Relaxed surfaces of Ta9S5 (Aem2)

Miller indices refer to the conventional cell with roughly a = 7.4 Å, b = 48.4 Å, c = 5.6 Å. A slab's termination, or an adsorbate's site, needn't be the most stable one. Unless it was free, the lattice is the bulk crystal's, which may come from another functional.

A (122) slab (100 S and 180 Ta atoms), relaxed in r2SCAN with the first 102 atoms held:
280
Lattice="15.8674 0 0 0.9833 24.4205 0 0 0 27.8813" pbc="T T F"
S 9.176 0.028 11.662
Ta 5.122 6.624 11.681
Ta 11.79 10.56 11.69
Ta 2.438 15.373 11.709
Ta 13.578 5.145 11.805
Ta 9.136 19.317 11.797
S 14.211 7.518 11.897
S 7.484 2.836 12.008
Ta 5.13 3.724 12.024
Ta 11.783 7.581 12.014
Ta 16.654 20.826 11.954
Ta 2.438 10.617 12.221
Ta 3.72 20.864 12.243
Ta 9.126 14.512 12.319
Ta 11.564 20.867 12.277
S 14.258 2.883 12.442
S 4.527 9.133 12.382
S 10.221 16.947 12.388
S 16.401 23.209 12.444
Ta 2.446 7.638 12.539
Ta 11.852 2.755 12.615
Ta 9.126 11.587 12.634
Ta 14.047 22.345 12.648
Ta 6.628 20.91 12.737
Ta 0.745 13.084 12.793
S 16.406 18.563 12.879
Ta 14.039 19.439 12.931
S 7.307 23.256 12.878
Ta 4.902 23.418 13.02
Ta 9.136 6.781 13.147
Ta 3.723 13.115 13.079
Ta 11.563 13.118 13.114
S 4.626 1.642 13.21
Ta 2.447 2.815 13.165
S 10.221 9.223 13.22
S 16.406 15.499 13.218
S 7.261 18.612 13.332
S 12.56 0.211 13.364
Ta 14.049 14.633 13.445
Ta 9.151 3.882 13.487
Ta 6.663 13.165 13.547
Ta 4.832 18.575 13.46
Ta 0.787 5.341 13.621
Ta 11.364 23.477 13.57
S 0.538 10.815 13.722
S 7.267 15.547 13.669
Ta 14.049 11.709 13.76
Ta 4.84 15.596 13.778
Ta 3.72 5.365 13.912
Ta 11.564 5.369 13.945
S 0.539 7.749 14.044
Ta 11.363 18.631 13.985
S 10.16 1.739 14.107
S 13.444 17.137 14.149
Ta 2.2 22.503 14.112
S 7.267 10.863 14.173
S 2.226 0.308 14.261
Ta 14.039 6.903 14.28
Ta 4.84 10.839 14.29
Ta 11.355 15.653 14.308
Ta 6.628 5.425 14.404
Ta 2.186 19.597 14.397
S 7.261 7.797 14.497
S 0.533 3.116 14.607
Ta 14.047 4.004 14.623
Ta 4.832 7.861 14.614
Ta 9.704 21.106 14.553
Ta 11.355 10.896 14.82
Ta 12.637 21.144 14.842
Ta 2.176 14.792 14.918
Ta 4.613 21.147 14.876
S 7.307 3.163 15.041
S 13.444 9.412 14.981
S 3.27 17.227 14.987
S 9.45 23.489 15.043
Ta 11.363 7.917 15.138
Ta 4.902 3.035 15.214
Ta 2.176 11.867 15.233
Ta 7.097 22.625 15.248
Ta 15.545 21.19 15.336
Ta 9.662 13.364 15.392
S 9.456 18.843 15.478
Ta 7.089 19.719 15.53
S 16.224 23.536 15.477
Ta 13.819 23.698 15.619
Ta 2.186 7.061 15.746
Ta 4.612 13.398 15.713
Ta 12.64 13.395 15.678
S 13.543 1.922 15.809
Ta 11.364 3.094 15.764
S 3.27 9.503 15.819
S 9.455 15.778 15.817
S 16.178 18.892 15.931
S 5.609 0.491 15.963
Ta 7.099 14.913 16.044
Ta 2.2 4.161 16.087
Ta 15.58 13.445 16.146
Ta 13.749 18.855 16.059
Ta 9.704 5.621 16.22
Ta 4.414 23.757 16.169
S 9.455 11.095 16.322
S 16.184 15.827 16.268
S 4.624 22.731 6.648
S 14.427 19.947 6.862
S 14.415 15.032 7.608
S 5.032 18.418 7.646
S 11.901 23.712 7.613
S 2.272 2.781 7.737
S 1.111 24.136 7.843
S 4.766 6.868 7.872
Ta 4.971 20.777 7.937
S 13.927 2.569 7.953
Ta 1.67 12.612 8.008
Ta 9.855 12.631 8.011
S 14.452 10.34 8.08
Ta 14.752 12.724 8.109
Ta 13.205 21.704 8.098
S 9.463 2.743 8.241
S 8.319 8.707 8.242
S 5.245 14.893 8.189
Ta 12.899 18.856 8.426
S 14.413 7.041 8.503
Ta 4.49 12.632 8.535
Ta 9.896 22.767 8.467
Ta 3.288 23.377 8.492
Ta 12.285 14.138 8.586
Ta 2.859 18.325 8.582
S 5.183 10.339 8.73
Ta 14.669 4.668 8.849
Ta 1.552 4.884 8.797
Ta 9.664 5.149 8.795
Ta 2.941 15.01 8.822
S 11.646 16.617 8.817
Ta 0.3 2.065 8.881
Ta 12.292 11.25 8.866
Ta 15.88 19.752 8.905
Ta 7.012 6.618 8.993
Ta 7.356 3.53 9.195
Ta 9.767 18.162 9.201
Ta 12.197 6.396 9.347
Ta 2.883 10.365 9.331
Ta 9.637 15.102 9.346
Ta 4.822 4.956 9.416
S 7.723 23.124 9.434
S 5.264 2.497 9.501
Ta 12.177 3.613 9.531
Ta 2.967 7.224 9.516
Ta 10.811 20.542 9.522
Ta 7.738 20.615 9.53
Ta 16.318 22.404 9.483
Ta 9.483 10.433 9.552
Ta 2.746 20.794 9.607
S 11.547 8.915 9.695
S 1.365 16.667 9.694
Ta 16.1 14.351 9.864
Ta 2.95 2.509 10.12
Ta 9.509 7.479 10.059
Ta 16.072 11.293 10.112
S 7.517 18.274 10.075
S 14.144 23.159 10.111
Ta 7.847 12.864 10.26
S 14.408 18.311 10.319
Ta 5.473 22.081 10.282
Ta 11.75 23.25 10.324
Ta 5.178 19.163 10.362
S 4.615 24.387 10.372
S 11.679 1.401 10.475
S 1.293 8.879 10.517
S 7.503 15.239 10.479
Ta 13.766 20.69 10.454
Ta 16.083 6.543 10.56
Ta 2.612 12.84 10.566
Ta 10.708 12.845 10.564
Ta 9.531 2.555 10.74
Ta 5.135 14.385 10.809
Ta 13.712 12.932 10.949
S 7.505 10.597 11.002
Ta 11.909 18.288 11.005
Ta 0.216 3.717 11.136
Ta 5.143 11.431 11.128
S 14.206 15.381 11.106
S 1.062 1.418 11.215
Ta 11.814 15.342 11.214
Ta 2.581 23.259 11.239
Ta 2.669 5.114 11.338
Ta 7.753 5.137 11.263
S 7.375 7.577 11.306
Ta 2.451 18.425 11.297
Ta 10.655 5.128 11.366
Ta 9.122 22.215 11.457
S 14.192 10.563 11.575
S 4.526 16.873 11.565
Ta 7.081 11.94 16.32
Ta 13.725 15.883 16.358
Ta 12.623 5.639 16.514
Ta 4.632 5.688 16.553
Ta 4.414 18.898 16.599
S 9.479 8.02 16.695
S 6.484 17.374 16.666
Ta 11.139 22.809 16.688
S 16.2 11.148 16.797
S 11.126 0.613 16.893
S 3.255 2.062 16.861
Ta 15.546 5.687 16.886
Ta 7.099 7.211 16.859
Ta 4.405 15.898 16.891
Ta 11.175 19.833 16.921
S 16.183 8.108 16.987
Ta 13.749 11.058 16.97
Ta 13.741 8.124 17.115
Ta 7.078 4.268 17.249
Ta 2.76 21.33 17.173
S 9.452 3.4 17.265
S 6.497 9.665 17.369
Ta 5.733 21.384 17.376
Ta 13.532 21.434 17.415
Ta 4.405 11.169 17.467
Ta 11.099 15.058 17.53
S 12.07 17.478 17.523
S 0.283 3.3 17.641
Ta 8.595 21.386 17.652
Ta 11.133 12.159 17.836
Ta 16.029 22.821 17.802
Ta 13.721 3.391 17.858
Ta 4.409 8.244 17.887
S 2.546 23.691 17.878
Ta 2.725 13.635 17.978
Ta 15.902 19.915 18.131
Ta 6.952 23.881 18.162
Ta 5.82 13.663 18.271
S 2.492 19.179 18.311
Ta 11.167 7.3 18.377
S 11.956 9.813 18.375
Ta 8.684 13.66 18.357
Ta 13.564 13.705 18.379
Ta 4.354 3.621 18.455
Ta 2.507 5.977 18.529
Ta 6.844 19.07 18.507
S 9.519 23.453 18.498
S 6.336 2.093 18.627
Ta 15.983 15.186 18.551
S 2.531 16.011 18.601
Ta 11.151 4.358 18.733
Ta 6.96 16.132 18.769
Ta 13.299 24.03 18.751
Ta 16.019 12.293 18.87
Ta 13.31 19.139 18.979
Ta 8.697 5.912 19.152
Ta 5.684 6.032 19.169
Ta 13.597 5.98 19.151
Ta 6.92 11.325 19.2
S 2.565 11.496 19.179
Ta 13.276 16.178 19.239
Ta 11.277 21.405 19.237
Ta 4.486 22.958 19.158
Ta 16.1 7.642 19.269
S 9.314 15.75 19.333
S 12.419 2.104 19.45
Ta 0.313 4.812 19.487
Ta 6.995 8.413 19.456
S 15.307 17.582 19.454
Ta 4.575 19.928 19.452
S 2.678 8.095 19.7
Ta 13.355 11.46 19.748
S 9.269 11.813 19.727
Ta 13.569 8.71 19.789
S 8.861 20.154 19.84
Ta 4.472 15.401 19.861
Ta 14.272 21.669 19.931
S 15.507 23.809 19.943
Ta 7.076 3.875 20.042
Ta 6.846 21.525 19.973
S 2.589 4.046 20.117
S 9.296 8.026 20.097
Ta 4.459 12.555 20.204
S 5.534 17.626 20.337
S 15.476 10.161 20.369
S 9.414 4.097 20.598
S 6.261 23.756 20.633
S 12.342 22.978 20.776

A (011) slab (40 S and 72 Ta atoms), relaxed in r2SCAN with the first 43 atoms held:
112
Lattice="7.4258 0 0 0 24.4403 0 0 0 25.8644" pbc="T T F"
Ta 5.332 4.452 10.83
Ta 0.75 5.367 10.893
S 6.144 23.724 10.989
S 3.093 0.59 11.147
Ta 0.048 18.611 11.113
Ta 0.758 8.344 11.235
Ta 5.321 9.253 11.383
S 3.066 5.232 11.622
Ta 2.636 10.699 11.69
Ta 5.321 12.176 11.719
S 6.229 6.776 11.796
Ta 0.758 13.096 11.782
S 3.069 8.294 11.982
Ta 7.378 2.805 12.106
Ta 0.75 16.072 12.124
Ta 5.332 16.978 12.271
S 3.069 12.974 12.521
Ta 2.595 18.434 12.59
Ta 5.335 19.875 12.636
S 6.229 14.495 12.684
Ta 0.786 20.891 12.779
S 3.066 16.038 12.865
Ta 7.375 10.548 12.999
Ta 6.64 0.206 13.211
Ta 2.09 1.229 13.302
S 3.093 20.667 13.456
Ta 4.831 2.642 13.585
Ta 2.094 4.133 13.605
S 6.144 21.975 13.599
Ta 6.676 5.048 13.668
S 1.282 23.405 13.764
S 4.333 0.271 13.922
Ta 7.378 18.291 13.888
Ta 6.668 8.024 14.01
Ta 2.105 8.934 14.158
S 4.36 4.913 14.397
Ta 4.79 10.38 14.465
Ta 2.105 11.857 14.494
S 1.197 6.457 14.571
Ta 6.668 12.777 14.556
S 4.357 7.975 14.757
Ta 0.048 2.486 14.881
Ta 6.676 15.753 14.899
S 4.602 1.021 6.882
Ta 0.466 11.085 7.648
S 6.298 22.137 7.722
S 0.767 0.713 8.028
S 2.83 18.881 8.108
Ta 5.045 3.015 8.24
S 4.677 5.44 8.355
Ta 7.052 5.364 8.411
Ta 0.293 18.976 8.468
Ta 6.041 24.35 8.555
Ta 2.968 1.436 8.717
Ta 6.952 8.628 8.699
S 4.562 8.553 8.792
Ta 2.522 4.531 8.899
S 1.428 7.053 8.951
Ta 2.288 9.496 9.001
Ta 4.928 10.933 9.148
Ta 0.215 2.907 9.247
S 4.517 13.324 9.248
Ta 6.903 13.264 9.18
Ta 2.26 12.386 9.302
Ta 6.867 16.495 9.565
S 4.517 16.294 9.842
Ta 2.241 17.197 9.83
S 1.306 14.81 9.854
Ta 4.825 18.733 9.928
Ta 6.738 21.199 9.931
Ta 2.158 20.163 10.115
Ta 0.055 10.833 10.29
S 4.419 21.063 10.542
Ta 0.772 0.465 10.571
Ta 5.304 1.611 10.665
S 1.329 22.316 10.716
Ta 2.676 2.942 11.055
Ta 2.083 16.667 15.007
S 4.359 12.646 15.332
Ta 4.798 18.104 15.273
S 1.251 14.175 15.374
Ta 2.013 19.608 15.382
S 4.339 15.705 15.631
Ta 6.576 20.409 15.56
Ta 0.065 10.231 15.878
Ta 5.364 0.919 16.044
Ta 0.861 24.369 15.959
Ta 2.601 2.356 16.187
Ta 5.36 3.877 16.358
Ta 0.744 4.753 16.427
S 4.244 20.251 16.481
S 1.043 21.727 16.514
Ta 0.896 7.742 16.689
Ta 0.034 17.818 16.706
Ta 5.363 8.671 16.867
Ta 2.842 10.162 16.885
S 3.175 0.139 16.998
Ta 5.393 11.583 17.226
Ta 0.858 12.532 17.221
S 6.393 6.324 17.346
S 3.139 4.415 17.373
Ta 7.419 2.237 17.5
Ta 0.895 15.348 17.556
Ta 2.806 17.979 17.643
Ta 5.362 16.189 17.736
S 6.721 24.375 17.909
S 2.974 8.049 17.967
Ta 5.477 18.92 18.113
Ta 0.803 19.914 18.097
S 2.987 12.013 18.375
S 6.459 13.864 18.389
S 2.951 15.853 18.772

A (031) slab (40 S and 72 Ta atoms), relaxed in r2SCAN with the first 46 atoms held:
112
Lattice="7.4258 0 0 0 25.6853 0 0 0 25.0251" pbc="T T F"
Ta 0.75 10.919 10.529
Ta 6.668 2.654 10.631
S 1.282 17.274 10.605
S 6.229 9.258 10.735
S 1.197 1.002 10.84
Ta 0.786 19.967 10.803
Ta 5.332 11.771 10.868
Ta 2.105 3.51 10.972
S 6.144 18.635 11.074
Ta 5.335 20.946 11.113
S 3.066 10.726 11.245
S 4.357 2.444 11.351
Ta 2.595 13.124 11.494
S 3.093 19.877 11.51
Ta 4.79 4.855 11.585
Ta 2.595 22.265 11.694
Ta 2.105 6.291 11.932
Ta 5.335 14.521 11.85
Ta 5.332 23.716 12.036
Ta 6.668 7.176 12.192
Ta 0.786 15.483 12.21
Ta 0.75 24.596 12.295
Ta 7.378 12.705 12.73
Ta 0.05 4.425 12.83
S 3.093 15.117 12.823
S 4.357 6.897 12.887
Ta 7.378 21.833 12.926
S 3.066 24.307 12.977
Ta 6.676 10.008 13.17
S 6.144 16.363 13.245
Ta 0.758 1.743 13.272
S 1.197 8.347 13.375
Ta 6.64 19.056 13.443
S 6.229 0.091 13.481
Ta 2.094 10.86 13.508
Ta 5.321 2.599 13.613
S 1.282 17.724 13.714
Ta 2.09 20.035 13.753
S 4.36 9.814 13.885
S 3.069 1.533 13.991
Ta 4.831 12.213 14.134
Ta 2.636 3.944 14.225
S 4.333 18.965 14.151
Ta 4.831 21.354 14.334
Ta 2.09 13.61 14.49
Ta 5.321 5.38 14.572
S 2.828 14.38 7.209
S 5.918 15.867 7.345
Ta 0.41 14.44 7.539
Ta 7.182 6.02 7.631
S 6.144 8.194 7.665
Ta 0.236 23.58 7.741
S 1.291 0.095 7.772
S 1.3 10.221 8.147
S 6.037 2.008 8.226
Ta 6.894 11.865 8.19
S 2.945 3.33 8.349
Ta 0.577 3.44 8.26
S 4.574 11.52 8.296
S 1.319 19.593 8.28
Ta 6.843 21.001 8.388
S 4.474 20.8 8.487
Ta 2.338 12.417 8.639
Ta 5.202 4.32 8.713
Ta 2.217 21.854 8.813
Ta 4.832 14.027 8.853
Ta 2.476 5.637 9.097
Ta 4.975 23.137 9.18
Ta 0.591 8.018 9.379
Ta 2.16 15.363 9.418
Ta 6.825 25.501 9.47
Ta 5.121 7.053 9.591
Ta 6.733 16.3 9.633
Ta 2.275 24.554 9.692
S 2.893 7.89 10.024
Ta 0.065 13.626 10.124
S 4.399 16.156 10.097
S 4.526 25.333 10.164
Ta 7.368 5.35 10.251
Ta 0.061 22.795 10.364
Ta 2.021 22.837 14.608
Ta 6.644 14.438 14.847
Ta 0.752 6.206 14.933
Ta 6.67 23.666 14.997
Ta 0.066 11.652 15.41
Ta 7.327 3.387 15.502
Ta 0.06 20.825 15.595
Ta 0.938 9.083 15.737
S 4.315 14.135 15.674
S 3.163 5.827 15.793
Ta 6.39 0.862 15.862
S 4.188 23.238 15.878
S 1.17 15.449 16.023
Ta 5.352 9.91 16.078
Ta 0.892 18.196 16.062
Ta 2.053 1.709 16.191
S 6.428 7.618 16.319
Ta 2.826 11.594 16.406
Ta 5.32 19.152 16.386
Ta 4.556 3.429 16.512
Ta 2.756 20.86 16.582
S 0.87 25.213 16.568
Ta 5.507 12.492 17.023
Ta 1.815 4.295 17.114
S 2.98 9.285 17.064
S 4.375 1.118 17.203
Ta 6.545 5.312 17.181
Ta 0.85 13.392 17.226
Ta 5.566 21.754 17.199
Ta 0.832 22.831 17.212
S 2.962 18.571 17.308
S 6.573 17.571 17.594
